Relaxed surfaces of Sc2SB2 (P-6m2)

Miller indices refer to the conventional cell with roughly a = 3.2 Å, c = 7.0 Å. A slab's termination, or an adsorbate's site, needn't be the most stable one. Unless it was free, the lattice is the bulk crystal's, which may come from another functional.

A (0001) slab (8 B, 4 S and 8 Sc atoms), relaxed in r2SCAN:
20
Lattice="3.2841 0 0 0 5.6882 0 0 0 28.7253" pbc="T T F"
S 1.642 4.762 7.56
Sc 1.642 2.926 9.225
Sc 0 5.616 9.197
B 0 1.885 10.794
B 0 3.794 10.932
B 1.642 4.74 10.945
B 1.642 0.941 10.952
Sc 1.642 2.837 12.589
Sc 0 5.684 12.612
S 0 1.891 14.352
S 1.642 4.735 14.374
Sc 1.642 2.84 16.113
Sc 0 5.682 16.136
B 1.642 0.95 17.793
B 0 1.896 17.78
B 0 3.785 17.774
B 1.642 4.729 17.932
Sc 0 0.082 19.5
Sc 1.642 2.772 19.528
S 0 1.918 21.166

A (0001) slab (4 B, 2 S and 4 Sc atoms), relaxed in r2SCAN with the first 5 atoms held:
10
Lattice="3.2841 0 0 -1.642 2.8441 0 0 0 26.9623" pbc="T T F"
Sc 0 0 10.837
S 0 1.896 12.6
Sc 0 0 14.363
B 1.642 0.948 16.056
B 0 1.896 16.056
Sc 0 0 7.456
B 0 1.896 9.114
B 1.642 0.948 9.174
Sc 0 0 17.976
S 0 1.896 19.439

A (10-12) slab (12 B, 6 S and 12 Sc atoms), relaxed in r2SCAN with the first 10 atoms held:
30
Lattice="3.2841 0 0 0 8.9521 0 0 0 26.6128" pbc="T T F"
S 0 2.928 11.842
B 1.642 7.404 11.842
Sc 0 0.362 12.186
Sc 1.642 4.892 12.231
B 0 6.802 12.574
S 1.642 1.121 14.038
B 0 5.597 14.038
Sc 0 3.085 14.427
Sc 1.642 7.507 14.382
B 1.642 4.995 14.771
S 0 6.702 7.289
B 1.642 2.09 7.731
Sc 0 3.911 7.715
Sc 1.642 8.526 7.837
B 0 1.501 8.298
S 1.642 4.738 9.574
B 0 0.258 9.68
Sc 0 6.707 9.969
Sc 1.642 2.158 10.076
B 1.642 8.583 10.385
B 1.642 3.823 16.225
S 0 8.202 16.296
Sc 1.642 1.256 16.526
Sc 0 5.674 16.672
B 0 3.182 16.912
B 0 1.96 18.353
Sc 1.642 3.759 18.674
B 1.642 1.295 18.824
S 1.642 6.312 18.779
Sc 0 8.47 18.854

A (10-11) slab (12 B, 6 S and 12 Sc atoms), relaxed in r2SCAN with the first 10 atoms held:
30
Lattice="3.2841 0 0 1.642 7.4749 0 0 0 29.5984" pbc="T T F"
Sc 3.284 2.598 12.71
B 1.642 0.671 12.943
B 3.284 0.311 13.82
Sc 3.284 5.859 14.052
S 1.642 3.868 14.258
Sc 1.642 1.516 15.341
B 1.642 7.064 15.573
B 3.284 6.703 16.45
Sc 1.642 4.777 16.682
S 3.284 2.786 16.888
Sc 3.284 4.307 7.377
B 1.642 2.751 7.976
S 1.642 6.05 8.434
B 3.284 2.424 8.739
Sc 1.642 0.539 8.837
Sc 1.642 3.667 10.12
B 3.284 1.691 10.367
B 1.642 1.353 11.229
Sc 1.642 6.959 11.447
S 3.284 4.997 11.557
Sc 3.284 0.408 17.992
B 3.284 5.99 18.198
B 1.642 5.635 19.071
Sc 3.284 3.653 19.232
S 1.642 1.628 19.575
B 1.642 4.837 20.752
Sc 3.284 6.812 20.899
B 3.284 4.365 21.397
Sc 1.642 2.634 21.96
S 3.284 0.671 22.412

A (20-23) slab (18 B, 9 S and 18 Sc atoms), relaxed in r2SCAN with the first 19 atoms held:
45
Lattice="3.2841 0 0 1.642 16.2462 0 0 0 25.3879" pbc="T T F"
Sc 1.642 14.759 10.595
B 1.642 0.452 10.677
B 1.642 8.326 11.08
Sc 3.284 10.265 11.163
S 3.284 3.891 11.685
Sc 1.642 5.889 11.805
B 3.284 7.828 11.887
B 3.284 15.702 12.291
Sc 3.284 1.395 12.373
S 1.642 11.267 12.896
Sc 3.284 13.266 13.015
B 1.642 15.204 13.097
B 3.284 6.832 13.501
Sc 1.642 8.771 13.583
S 1.642 2.397 14.106
Sc 3.284 4.396 14.225
B 1.642 6.334 14.307
B 1.642 14.209 14.711
Sc 3.284 16.147 14.793
Sc 3.284 3.974 7.417
B 1.642 2.343 7.728
S 1.642 14.312 7.876
Sc 3.284 16.176 8.185
B 3.284 1.87 8.412
Sc 1.642 11.698 8.656
S 1.642 5.533 8.79
B 3.284 9.861 8.884
Sc 3.284 7.481 9.379
B 1.642 9.374 9.538
B 3.284 0.913 9.91
Sc 1.642 2.863 10.002
S 3.284 12.748 10.409
Sc 1.642 11.722 15.347
S 3.284 9.684 15.364
B 3.284 13.701 15.455
B 1.642 5.312 15.873
Sc 3.284 7.219 16.319
B 3.284 4.715 16.46
Sc 1.642 2.962 16.672
S 3.284 0.818 16.816
B 3.284 12.7 17.06
Sc 1.642 14.529 17.115
B 1.642 12.13 17.602
Sc 3.284 10.306 17.879
S 1.642 8.309 18.026

A (11-24) slab (18 B, 9 S and 18 Sc atoms), relaxed in r2SCAN:
45
Lattice="5.6882 0 0 0 9.5355 0 0 0 24.4711" pbc="T T F"
S 4.828 6.399 7.206
Sc 5.655 3.689 7.519
Sc 5.648 8.733 7.574
B 0.824 1.433 7.825
B 4.817 1.42 7.805
S 1.939 5.026 8.44
Sc 2.818 2.54 8.595
B 1.874 0.215 8.694
Sc 2.905 7.434 8.683
B 3.802 0.281 8.76
S 4.735 3.928 9.822
Sc 0.009 6.31 9.795
B 0.953 8.637 9.902
B 4.731 8.632 9.897
Sc 0.019 1.466 10.004
Sc 2.835 0.317 11.015
S 1.92 2.774 11.04
Sc 2.823 5.177 11.027
B 1.894 7.492 11.033
B 3.787 7.49 11.044
S 4.686 1.618 12.236
Sc 5.681 4.063 12.237
B 0.941 6.386 12.236
B 4.732 6.386 12.236
Sc 5.681 8.709 12.234
S 1.92 0.462 13.431
B 1.894 5.28 13.439
B 3.787 5.282 13.427
Sc 2.823 7.595 13.444
Sc 2.835 2.919 13.456
Sc 0.019 1.77 14.467
B 0.953 4.135 14.569
B 4.731 4.14 14.575
S 4.735 8.844 14.649
Sc 0.009 6.461 14.677
B 3.802 2.955 15.712
B 1.874 3.022 15.777
Sc 2.905 5.337 15.788
Sc 2.818 0.696 15.876
S 1.939 7.745 16.031
B 0.824 1.804 16.646
B 4.817 1.816 16.666
Sc 5.648 4.039 16.897
Sc 5.655 9.083 16.952
S 4.828 6.373 17.266

A (11-23) slab (32 B, 16 S and 32 Sc atoms), relaxed in r2SCAN:
80
Lattice="5.6882 0 0 0 16.9766 0 0 0 25.5978" pbc="T T F"
B 2.069 2.622 7.802
B 3.651 2.621 7.821
S 4.87 6.96 7.809
S 1.902 15.142 7.788
Sc 2.826 0.468 7.888
Sc 5.621 9.296 7.973
Sc 0.045 4.209 8.337
Sc 2.82 12.647 8.461
B 4.785 1.804 8.794
B 0.934 1.879 8.853
B 1.932 10.313 8.971
B 3.721 10.42 9.049
Sc 2.889 8.069 9.179
S 4.742 14.111 9.237
Sc 0.064 16.492 9.157
S 1.904 5.736 9.344
Sc 5.635 11.737 9.812
Sc 2.84 3.33 9.869
B 1.888 0.879 10.163
B 3.808 0.888 10.175
B 0.945 9.423 10.227
B 4.714 9.423 10.222
Sc 5.684 7.117 10.424
Sc 2.847 15.564 10.393
S 4.794 4.71 10.692
S 1.885 13.173 10.716
Sc 0.007 2.281 11.096
Sc 2.82 10.772 11.204
B 1.873 8.445 11.516
B 3.781 8.435 11.511
B 0.937 16.919 11.471
B 4.735 16.914 11.458
Sc 2.829 6.139 11.795
Sc 5.662 14.609 11.752
S 4.729 12.219 12.108
S 1.886 3.737 12.164
Sc 2.833 1.312 12.456
Sc 5.669 9.807 12.509
B 0.935 7.492 12.82
B 4.727 7.491 12.822
B 1.883 15.98 12.776
B 3.779 15.979 12.778
Sc 5.677 5.182 13.142
Sc 2.825 13.664 13.089
S 4.73 2.758 13.434
S 1.885 11.252 13.49
Sc 5.673 0.355 13.803
Sc 2.818 8.862 13.846
B 1.891 6.557 14.14
B 3.782 6.552 14.127
B 0.937 15.036 14.087
B 4.717 15.026 14.082
Sc 5.665 12.699 14.393
Sc 2.851 4.213 14.502
S 1.95 1.784 14.906
S 4.729 10.298 14.882
Sc 0.003 7.907 15.205
Sc 2.84 16.354 15.174
B 0.964 5.606 15.423
B 4.732 5.615 15.434
B 1.87 14.048 15.376
B 3.79 14.048 15.371
Sc 5.684 3.164 15.729
Sc 2.79 11.734 15.786
S 4.748 0.759 16.254
Sc 2.908 6.978 16.441
S 1.898 9.36 16.361
Sc 0.045 15.402 16.419
B 0.877 13.051 16.548
B 4.776 13.158 16.626
B 3.778 4.615 16.745
B 1.941 4.691 16.804
Sc 5.664 10.824 17.136
Sc 2.889 2.285 17.261
Sc 2.776 14.175 17.625
Sc 5.67 6.026 17.71
B 0.807 3.873 17.777
B 4.914 3.872 17.796
S 4.746 8.329 17.81
S 2.026 16.511 17.788

A (11-22) slab (14 B, 7 S and 14 Sc atoms), relaxed in r2SCAN:
35
Lattice="5.6882 0 0 0 7.6531 0 0 0 25.2522" pbc="T T F"
Sc 5.629 1.914 7.54
S 4.877 7.225 7.829
B 1.977 2.97 8.373
B 3.707 3.054 8.405
Sc 5.641 4.751 8.782
Sc 2.904 0.863 8.965
S 1.899 6.29 9.54
B 0.936 2.444 9.748
B 4.729 2.437 9.75
Sc 0.009 0.22 10.356
Sc 2.819 3.993 10.396
S 4.756 5.555 11.065
B 1.871 1.713 11.192
B 3.792 1.707 11.186
Sc 5.68 3.252 11.895
Sc 2.826 7.148 11.864
B 0.928 1.008 12.626
B 4.734 1.008 12.626
S 1.895 4.835 12.626
Sc 2.826 2.521 13.388
Sc 5.68 6.417 13.357
B 1.871 0.303 14.061
B 3.792 0.309 14.066
S 4.756 4.114 14.187
Sc 0.009 1.797 14.897
Sc 2.819 5.676 14.856
B 0.936 7.225 15.504
B 4.729 7.233 15.503
S 1.899 3.379 15.712
Sc 2.904 1.153 16.287
Sc 5.641 4.919 16.47
B 3.707 6.616 16.847
B 1.977 6.699 16.879
S 4.877 2.444 17.423
Sc 5.629 0.102 17.712

A (10-13) slab (24 B, 12 S and 24 Sc atoms), relaxed in r2SCAN with the first 24 atoms held:
60
Lattice="6.5681 0 0 1.642 10.9811 0 0 0 25.6422" pbc="T T F"
Sc 3.284 3.242 10.854
Sc 6.568 3.242 10.854
S 3.284 5.825 11.031
S 6.568 5.825 11.031
Sc 1.642 7.671 11.804
Sc 4.926 7.671 11.804
B 1.642 10.21 11.926
B 4.926 10.21 11.926
B 3.284 9.474 12.523
B 6.568 9.474 12.523
Sc 1.642 1.032 12.645
Sc 4.926 1.032 12.645
S 1.642 3.615 12.821
S 4.926 3.615 12.821
Sc 3.284 5.461 13.594
Sc 6.568 5.461 13.594
B 3.284 8.001 13.716
B 6.568 8.001 13.716
B 1.642 7.264 14.313
B 4.926 7.264 14.313
Sc 1.642 9.803 14.435
Sc 4.926 9.803 14.435
S 3.284 1.405 14.611
S 6.568 1.405 14.611
S 3.284 10.709 7.232
Sc 3.223 1.279 8.248
Sc 6.629 1.279 8.247
B 3.283 3.677 8.594
B 6.569 3.676 8.594
B 1.642 2.977 9.041
B 4.926 2.973 9.022
Sc 1.641 5.469 9.007
Sc 4.927 5.455 8.996
S 1.619 8.095 9.165
S 4.95 8.093 9.162
Sc 3.285 9.847 9.816
Sc 6.568 9.818 10.007
B 4.926 1.385 10.067
B 1.642 1.453 10.173
B 3.275 0.693 10.729
B 6.577 0.692 10.727
Sc 1.643 3.275 15.274
Sc 4.926 3.261 15.265
B 4.925 5.794 15.479
B 1.643 5.883 15.573
B 6.568 5.049 16.026
B 3.284 5.051 16.025
Sc 3.368 7.575 16.28
Sc 6.483 7.571 16.284
S 3.266 10.098 16.559
S 6.585 10.093 16.552
Sc 3.286 1.085 17.172
Sc 6.565 1.091 17.166
B 3.273 3.566 17.182
B 6.58 3.567 17.176
B 1.643 2.844 17.524
B 4.924 2.804 17.507
Sc 1.644 5.208 17.89
Sc 4.925 5.196 17.881
S 4.92 7.525 18.442
